Relaxed crystal structures

Ba3BiFe2O9 (Pnnm), relaxed in r2SCAN+U:
{"group": "Pnnm", "cell": {"a": 10.1, "b": 14.393, "c": 5.83}, "sites": [["Ba", "4g", 0.0012, 0.2495, 0], ["Ba", "4g", 0.3325, 0.5991, 0], ["Ba", "4g", 0.3342, 0.9026, 0], ["Bi", "2a", 0, 0, 0], ["Bi", "2c", 0, 0.5, 0], ["Fe", "4g", 0.3337, 0.16, 0], ["Fe", "4g", 0.3364, 0.342, 0], ["O", "4g", 0.1674, 0.4123, 0], ["O", "4g", 0.1706, 0.0831, 0], ["O", "4g", 0.4859, 0.2458, 0], ["O", "8h", 0.0848, 0.9135, 0.2524], ["O", "8h", 0.0876, 0.5837, 0.2609], ["O", "8h", 0.2397, 0.7428, 0.2787]]}

Cs12Fe2Mo3O18 (Cm), relaxed in r2SCAN+U:
{"group": "Cm", "cell": {"a": 21.297, "b": 9.095, "c": 9.995, "beta": 113.55}, "sites": [["Cs", "2a", 0, 0, 0], ["Cs", "2a", 0.2163, 0, 0.7361], ["Cs", "2a", 0.4436, 0, 0.4827], ["Cs", "2a", 0.7599, 0, 0.3188], ["Cs", "4b", 0.076, 0.2582, 0.3568], ["Cs", "4b", 0.1203, 0.2899, 0.8686], ["Cs", "4b", 0.3415, 0.2493, 0.1191], ["Cs", "4b", 0.346, 0.2797, 0.6873], ["Fe", "2a", 0.6674, 0, 0.6159], ["Fe", "2a", 0.766, 0, 0.8721], ["Mo", "2a", 0.2299, 0, 0.2566], ["Mo", "2a", 0.4605, 0, 0.0039], ["Mo", "2a", 0.976, 0, 0.5265], ["O", "2a", 0.0664, 0, 0.5849], ["O", "2a", 0.1468, 0, 0.2582], ["O", "2a", 0.2244, 0, 0.0736], ["O", "2a", 0.3732, 0, 0.8771], ["O", "2a", 0.4624, 0, 0.183], ["O", "2a", 0.5821, 0, 0.6249], ["O", "2a", 0.6626, 0, 0.4294], ["O", "2a", 0.7364, 0, 0.0224], ["O", "2a", 0.8601, 0, 0.9289], ["O", "2a", 0.9533, 0, 0.6791], ["O", "4b", 0.0007, 0.3394, 0.9773], ["O", "4b", 0.2231, 0.3401, 0.7386], ["O", "4b", 0.2767, 0.1569, 0.3474], ["O", "4b", 0.4421, 0.3408, 0.4205]]}

Cs3FeO3 (C2/m), relaxed in r2SCAN+U:
{"group": "C2/m", "cell": {"a": 7.727, "b": 12.155, "c": 7.264, "beta": 105.4}, "sites": [["Cs", "4g", 0, 0.2601, 0], ["Cs", "4h", 0, 0.1989, 0.5], ["Cs", "4i", 0.6267, 0, 0.3378], ["Fe", "4i", 0.156, 0, 0.1486], ["O", "4i", 0.1006, 0, 0.8686], ["O", "8j", 0.2732, 0.1263, 0.2664]]}

Cs6FeMo2O10 (P1), relaxed in r2SCAN+U:
{"group": "P1", "cell": {"a": 8.992, "b": 11.365, "c": 11.631, "alpha": 86.03, "beta": 67.88, "gamma": 66.9}, "sites": [["Cs", "1a", 0, 0, 0], ["Cs", "1a", 0.0228, 0.2147, 0.2751], ["Cs", "1a", 0.1216, 0.2681, 0.5779], ["Cs", "1a", 0.3032, 0.5989, 0.8372], ["Cs", "1a", 0.3631, 0.8562, 0.4212], ["Cs", "1a", 0.3888, 0.4254, 0.2147], ["Cs", "1a", 0.4611, 0.9221, 0.7129], ["Cs", "1a", 0.5474, 0.9958, 0.0071], ["Cs", "1a", 0.6107, 0.2608, 0.5907], ["Cs", "1a", 0.7971, 0.5705, 0.8604], ["Cs", "1a", 0.8664, 0.6384, 0.1571], ["Cs", "1a", 0.9114, 0.8533, 0.4276], ["Fe", "1a", 0.9502, 0.835, 0.7844], ["Fe", "1a", 0.9599, 0.0123, 0.6464], ["Mo", "1a", 0.1761, 0.3068, 0.9331], ["Mo", "1a", 0.3284, 0.7628, 0.1155], ["Mo", "1a", 0.5779, 0.0882, 0.312], ["Mo", "1a", 0.7679, 0.5406, 0.4939], ["O", "1a", 0.1239, 0.9074, 0.7171], ["O", "1a", 0.1833, 0.6851, 0.1459], ["O", "1a", 0.2153, 0.3614, 0.7819], ["O", "1a", 0.2168, 0.9143, 0.2035], ["O", "1a", 0.2507, 0.1363, 0.9255], ["O", "1a", 0.2835, 0.3591, 0.006], ["O", "1a", 0.3841, 0.1642, 0.2825], ["O", "1a", 0.4097, 0.7826, 0.9537], ["O", "1a", 0.5027, 0.6668, 0.1603], ["O", "1a", 0.5226, 0.0692, 0.4741], ["O", "1a", 0.6734, 0.711, 0.4953], ["O", "1a", 0.6823, 0.4706, 0.4182], ["O", "1a", 0.7, 0.1842, 0.2645], ["O", "1a", 0.7022, 0.9362, 0.225], ["O", "1a", 0.7208, 0.492, 0.6477], ["O", "1a", 0.7874, 0.9397, 0.7133], ["O", "1a", 0.929, 0.7391, 0.916], ["O", "1a", 0.9493, 0.375, 0.0207], ["O", "1a", 0.9816, 0.1083, 0.5149], ["O", "1a", 0.9981, 0.4823, 0.4128]]}

Cs6FeMo2O10 (P1), relaxed in r2SCAN:
{"group": "P1", "cell": {"a": 8.971, "b": 11.301, "c": 11.578, "alpha": 85.61, "beta": 68.65, "gamma": 67.1}, "sites": [["Cs", "1a", 0, 0, 0], ["Cs", "1a", 0.0172, 0.2168, 0.2829], ["Cs", "1a", 0.1435, 0.2727, 0.5763], ["Cs", "1a", 0.2977, 0.6172, 0.8231], ["Cs", "1a", 0.3727, 0.8603, 0.411], ["Cs", "1a", 0.3856, 0.4246, 0.2092], ["Cs", "1a", 0.4708, 0.9222, 0.7087], ["Cs", "1a", 0.5442, 1.0064, 0.0108], ["Cs", "1a", 0.6318, 0.252, 0.6276], ["Cs", "1a", 0.8028, 0.5626, 0.873], ["Cs", "1a", 0.8592, 0.65, 0.1649], ["Cs", "1a", 0.9206, 0.8515, 0.4311], ["Fe", "1a", 0.9357, 0.8417, 0.7871], ["Fe", "1a", 0.9892, 0.0032, 0.648], ["Mo", "1a", 0.2052, 0.3033, 0.9292], ["Mo", "1a", 0.3331, 0.7631, 0.1102], ["Mo", "1a", 0.5897, 0.0945, 0.3118], ["Mo", "1a", 0.7736, 0.539, 0.4984], ["O", "1a", 0.1364, 0.8834, 0.7197], ["O", "1a", 0.1893, 0.685, 0.1319], ["O", "1a", 0.2169, 0.372, 0.7846], ["O", "1a", 0.2202, 0.9138, 0.1984], ["O", "1a", 0.2504, 0.1363, 0.9145], ["O", "1a", 0.3602, 0.3218, -0.0209], ["O", "1a", 0.3861, 0.1631, 0.2938], ["O", "1a", 0.4207, 0.7852, 0.9498], ["O", "1a", 0.5014, 0.6653, 0.1619], ["O", "1a", 0.556, 0.085, 0.473], ["O", "1a", 0.6759, 0.7096, 0.4959], ["O", "1a", 0.6814, 0.4634, 0.4333], ["O", "1a", 0.7086, 0.19, 0.2407], ["O", "1a", 0.7058, 0.9381, 0.2351], ["O", "1a", 0.7411, 0.492, 0.6526], ["O", "1a", 0.7901, 0.9604, 0.7139], ["O", "1a", 0.9102, 0.7532, 0.9218], ["O", "1a", 0.994, 0.3833, 0.0385], ["O", "1a", 1.0152, 0.0972, 0.5172], ["O", "1a", 0.9999, 0.4832, 0.4099]]}

Cs12Fe2Mo4O21 (P1), relaxed in r2SCAN+U:
{"group": "P1", "cell": {"a": 8.895, "b": 11.323, "c": 11.823, "alpha": 83.19, "beta": 66.95, "gamma": 66.74}, "sites": [["Cs", "1a", 0, 0, 0.025], ["Cs", "1a", 0.0357, 0.2032, 0.2904], ["Cs", "1a", 0.1371, 0.2129, 0.6192], ["Cs", "1a", 0.3737, 0.5729, 0.8645], ["Cs", "1a", 0.3949, 0.798, 0.4672], ["Cs", "1a", 0.4057, 0.4168, 0.2394], ["Cs", "1a", 0.5054, 0.9232, 0.7439], ["Cs", "1a", 0.5295, 1.0253, 0.0434], ["Cs", "1a", 0.6095, 0.2621, 0.592], ["Cs", "1a", 0.8893, 0.5876, 0.8043], ["Cs", "1a", 0.8874, 0.6276, 0.1595], ["Cs", "1a", 0.957, 0.8128, 0.419], ["Fe", "1a", 0.9994, 0.8424, 0.7997], ["Fe", "1a", 0.9643, -0.0147, 0.6486], ["Mo", "1a", 0.1769, 0.3112, 0.9454], ["Mo", "1a", 0.3678, 0.752, 0.127], ["Mo", "1a", 0.5864, 0.0722, 0.3391], ["Mo", "1a", 0.8013, 0.5228, 0.5232], ["O", "1a", 0.0335, 0.7975, 0.636], ["O", "1a", 0.1335, 0.952, 0.7286], ["O", "1a", 0.7822, 0.9897, 0.805], ["O", "1a", 0.2291, 0.6701, 0.1391], ["O", "1a", 0.2461, 0.3697, 0.7951], ["O", "1a", 0.2352, 0.9117, 0.1879], ["O", "1a", 0.2433, 0.1412, 0.9385], ["O", "1a", 0.271, 0.3523, 0.0349], ["O", "1a", 0.3824, 0.1545, 0.3213], ["O", "1a", 0.5011, 0.7535, 0.9692], ["O", "1a", 0.4975, 0.6699, 0.214], ["O", "1a", 0.5464, 0.0444, 0.4973], ["O", "1a", 0.6896, 0.6894, 0.5666], ["O", "1a", 0.7052, 0.482, 0.4363], ["O", "1a", 0.7094, 0.1714, 0.2846], ["O", "1a", 0.704, 0.925, 0.2511], ["O", "1a", 0.7765, 0.432, 0.6578], ["O", "1a", 1.0094, 0.7386, 0.9244], ["O", "1a", 0.9454, 0.3857, 0.0132], ["O", "1a", 0.9673, 0.0848, 0.5201], ["O", "1a", 1.028, 0.4884, 0.4351]]}

Cs6FeMo2O10 (P-1), relaxed in r2SCAN+U:
{"group": "P-1", "cell": {"a": 10.71, "b": 8.649, "c": 14.582, "alpha": 54.69, "beta": 62.54, "gamma": 82.04}, "sites": [["Fe", "2i", 0.9747, 1.0292, 0.0824], ["O", "2i", 0.9643, 1.0308, 0.2095], ["O", "2i", 0.1485, 0.0013, -0.0294], ["Cs", "2i", 0.3074, 0.0678, 0.0911], ["Cs", "2i", 0.6728, 0.269, 1.0592], ["Cs", "2i", -0.0005, 0.1372, 0.3435], ["Cs", "2i", 0.6574, -0.0829, 0.41], ["Cs", "2i", 0.6662, 0.6077, 0.2588], ["Cs", "2i", 0.0056, 0.6383, 0.345], ["Mo", "2i", 0.3483, 0.4022, 0.255], ["O", "2i", 0.3688, 0.6576, 0.1652], ["O", "2i", 0.3295, 0.3354, 0.1669], ["O", "2i", 0.1914, 0.2954, 0.4036], ["O", "2i", 0.5008, 0.3257, 0.2768], ["Mo", "2i", 0.6767, 0.2441, 0.5774], ["O", "2i", 0.6691, 0.4921, 0.5045], ["O", "2i", 0.6896, 0.196, 0.4708], ["O", "2i", 0.5192, 0.1077, 0.7244], ["O", "2i", 0.8307, 0.1953, 0.5997]]}

Cs6FeMo2O10 (P-1), relaxed in r2SCAN+U:
{"group": "P-1", "cell": {"a": 10.769, "b": 11.538, "c": 11.06, "alpha": 59.46, "beta": 65.92, "gamma": 59.26}, "sites": [["Fe", "2i", 0.1424, 0.9329, -0.0054], ["O", "2i", 0.3355, 0.8198, 0.0101], ["O", "2i", 0.0244, 1.024, 0.853], ["Cs", "2i", 0.0875, 0.7301, 0.8717], ["Cs", "2i", 0.1655, 0.245, 0.6414], ["Cs", "2i", 0.5419, 0.8996, 0.7467], ["Cs", "2i", 0.2253, 0.6897, 0.3274], ["Cs", "2i", 0.6096, 0.6949, 0.1458], ["Cs", "1e", 0.5, 0.5, 0], ["Cs", "1b", 0, 0, 0.5], ["Mo", "2i", 0.5364, 0.2895, 0.4593], ["O", "2i", 0.4788, 0.1695, 0.4621], ["O", "2i", 0.6801, 0.1823, 0.5576], ["O", "2i", 0.3838, 0.3985, 0.5496], ["O", "2i", 0.5921, 0.3999, 0.2798], ["Mo", "2i", 0.9143, 0.5674, 0.7609], ["O", "2i", 0.8844, 0.516, 0.653], ["O", "2i", 0.0711, 0.427, 0.8346], ["O", "2i", 0.9365, 0.7363, 0.6566], ["O", "2i", 0.7602, 0.5867, 0.9045]]}

Cs6FeMo2O10 (P-1), relaxed in r2SCAN+U:
{"group": "P-1", "cell": {"a": 11.642, "b": 11.615, "c": 8.852, "alpha": 69.38, "beta": 64.46, "gamma": 79.88}, "sites": [["Fe", "2i", 0.0813, 0.9154, 0.9751], ["O", "2i", 0.2252, 0.8209, 0.9189], ["O", "2i", 0.0947, 0.094, 0.8789], ["Cs", "2i", 0.2621, 0.0682, 0.0785], ["Cs", "2i", 0.307, 0.0238, 0.5748], ["Cs", "2i", 0.1429, 0.6836, 0.302], ["Cs", "2i", 0.1475, 0.6539, 0.8122], ["Cs", "2i", 0.4719, 0.6968, 0.8545], ["Cs", "2i", 0.2156, 0.3466, 0.6601], ["Mo", "2i", 0.4162, 0.7596, 0.3548], ["O", "2i", 0.5186, 0.7896, 0.4387], ["O", "2i", 0.4946, 0.7892, 0.1242], ["O", "2i", 0.2799, 0.8593, 0.3985], ["O", "2i", 0.3586, 0.6086, 0.4615], ["Mo", "2i", 0.1739, 0.3821, 0.1941], ["O", "2i", 0.0291, 0.4471, 0.3184], ["O", "2i", 0.1503, 0.3476, 0.0298], ["O", "2i", 0.2207, 0.2477, 0.3306], ["O", "2i", 0.2924, 0.4927, 0.097]]}
